Relaxed point defects in SrZn7O8 (P3m1)

Each is one defect in a periodic cell, named by the atoms that it adds and removes. Nearby atoms may have rearranged, and its site needn't be the most stable one. Unless it was free, the lattice is the bulk crystal's, which may come from another functional.

One O vacancy (O47Sr6Zn42), loosely relaxed in r2SCAN:
95
Lattice="0 0 10.6242 9.9791 5.7615 0 0 11.5229 0" pbc="T T T"
Sr 3.32 5.756 0.022
Sr 9.975 5.764 0.024
Sr 6.613 11.543 0.204
O 1.616 2.908 1.939
O 6.639 5.729 1.991
O 1.686 8.67 1.989
O 4.964 8.664 1.98
O 8.307 8.663 1.985
O 3.356 11.547 1.987
O 9.954 11.522 1.986
O 4.984 14.364 1.985
O 8.282 14.414 1.98
O 0.001 0.007 2.437
O 3.319 5.756 2.436
Zn 1.721 1.023 2.635
Zn 3.302 3.757 2.635
Zn 3.33 9.639 2.639
Zn 9.959 9.616 2.625
O 6.602 11.549 2.615
Zn 6.62 15.343 2.638
Zn 1.592 6.773 2.677
Zn 5.049 6.768 2.68
Zn 8.236 6.758 2.678
Zn 6.63 9.505 2.716
Zn 8.384 12.551 2.718
Zn 9.967 15.286 2.679
Zn 4.846 12.564 2.957
O 3.342 3.542 4.567
O 1.495 6.848 4.615
O 5.204 6.842 4.611
O 8.124 6.803 4.617
O 6.665 9.345 4.644
O 0 9.355 4.611
O 1.927 12.623 4.567
O 8.537 12.6 4.647
O 0.005 3.84 4.655
O 3.347 9.67 4.663
O 6.599 15.314 4.663
Zn 3.502 11.68 5.184
Zn 4.942 14.17 5.183
Zn 1.658 2.886 5.289
Sr 3.352 5.703 5.341
Zn 6.65 5.73 5.295
Zn 0.031 5.768 5.299
Zn 4.975 8.643 5.299
Zn 8.33 8.612 5.299
Zn 1.688 8.66 5.294
Sr 0.061 11.521 5.341
Sr 6.628 11.532 5.282
Zn 8.303 14.416 5.3
O 3.354 11.52 7.206
O 5.005 14.382 7.203
O 1.651 2.888 7.281
O 0.018 5.743 7.297
O 6.647 5.726 7.297
O 8.344 8.637 7.296
O 1.692 8.665 7.297
O 4.975 8.656 7.299
O 8.294 14.41 7.299
O 6.671 11.511 7.663
O 3.337 5.756 7.754
O 0.011 11.518 7.755
Zn 0.005 3.84 7.938
Zn 3.337 9.636 7.932
Zn 6.627 15.338 7.933
Zn 3.352 3.744 7.96
Zn 8.248 6.744 7.991
Zn 1.61 6.771 7.991
Zn 5.064 6.767 7.996
Zn 6.666 9.541 7.981
Zn 1.762 12.51 7.961
Zn 4.961 12.5 7.952
Zn 8.373 12.503 7.982
Zn 9.976 15.276 7.995
O 3.338 3.592 9.895
O 1.44 6.85 9.926
O 5.198 6.864 9.932
O 8.094 6.854 9.926
O 6.648 9.432 9.923
O 1.883 12.599 9.897
O 4.815 12.585 9.876
O 8.461 12.575 9.924
O 9.961 15.112 9.93
O 6.631 3.84 9.97
O 3.319 9.625 9.97
O 9.969 9.611 9.968
Zn 1.657 2.887 10.559
Zn 6.643 5.759 10.612
Zn 1.663 8.655 10.611
Zn 4.991 8.673 10.595
Zn 8.293 8.662 10.6
Zn 3.348 11.548 10.606
Zn 9.952 11.536 10.601
Zn 4.981 14.374 10.606
Zn 8.291 14.39 10.596

One O vacancy (O47Sr6Zn42, charge +2), loosely relaxed in r2SCAN:
95
Lattice="0 0 10.6242 9.9791 5.7615 0 0 11.5229 0" pbc="T T T"
Sr 3.364 5.726 0.085
Sr 6.831 11.419 0.138
Sr 0.044 11.504 0.084
O 8.268 8.743 1.949
O 9.869 11.516 1.95
O 1.649 2.887 2.007
O 4.999 2.946 1.963
O 6.619 5.765 1.981
O 1.645 8.669 1.98
O 4.979 8.662 1.994
O 3.272 11.484 1.965
O 8.292 14.401 1.994
Zn 4.832 12.574 2.179
O 3.264 5.758 2.508
O 9.946 5.813 2.507
Zn 6.675 3.877 2.612
Zn 1.505 6.77 2.628
Zn 8.193 6.836 2.627
Zn 3.307 9.566 2.611
Zn 9.957 9.616 2.619
O 6.475 11.625 2.562
Zn 1.714 1.002 2.686
Zn 3.316 3.768 2.686
Zn 5.024 6.766 2.689
Zn 9.957 15.307 2.689
Zn 6.611 9.539 2.763
Zn 8.348 12.549 2.762
O 8.018 7 4.55
O 3.483 3.477 4.63
O 0.083 3.797 4.645
O 6.726 3.892 4.644
O 1.277 6.846 4.55
O 5.123 6.828 4.629
O 3.323 9.519 4.645
O 2.047 12.529 4.631
O 9.954 15.192 4.628
O 6.615 9.572 4.709
O 8.323 12.53 4.709
Sr 6.209 11.778 5.182
Zn 1.745 2.833 5.302
Sr 3.174 5.765 5.253
Zn 6.655 5.872 5.303
Sr 9.892 5.887 5.254
Zn 1.574 8.59 5.302
Zn 5.026 8.618 5.33
Zn 8.3 8.775 5.303
Zn 9.858 11.476 5.302
Zn 8.354 14.383 5.329
Zn 5.131 3.332 5.511
Zn 3.006 11.181 5.511
O 1.691 2.864 7.279
O 0.035 5.714 7.283
O 6.689 5.727 7.282
O 1.713 8.628 7.281
O 4.991 8.62 7.302
O 8.376 8.636 7.283
O 8.335 14.412 7.301
O 3.402 11.471 7.357
O 5.075 14.363 7.355
O 6.656 11.519 7.554
O 3.353 5.725 7.671
O 0.041 11.516 7.671
Zn 0.032 3.823 7.939
Zn 6.685 9.547 7.908
Zn 8.377 12.483 7.908
Zn 3.332 3.765 7.997
Zn 1.622 6.723 7.986
Zn 5.066 6.723 7.979
Zn 8.294 6.757 7.987
Zn 0.037 9.533 7.978
Zn 3.36 9.503 8.007
Zn 1.726 12.514 7.997
Zn 6.757 15.385 8.006
Zn 5.014 12.469 8.105
O 6.678 9.349 9.844
O 8.545 12.587 9.844
O 3.37 3.567 9.918
O 1.51 6.811 9.92
O 5.207 6.816 9.915
O 8.163 6.812 9.92
O 0.028 9.363 9.913
O 1.917 12.582 9.919
O 0.043 3.819 9.97
O 3.354 9.553 10
O 6.712 15.368 10
O 4.917 12.526 10.06
Zn 0.027 5.752 10.548
Zn 8.341 8.626 10.548
Zn 3.347 11.455 10.533
Zn 5.062 14.42 10.533
Zn 1.697 2.861 10.609
Zn 6.681 5.776 10.602
Zn 1.669 8.612 10.603
Zn 5.052 8.621 10.6
Zn 8.366 14.36 10.6
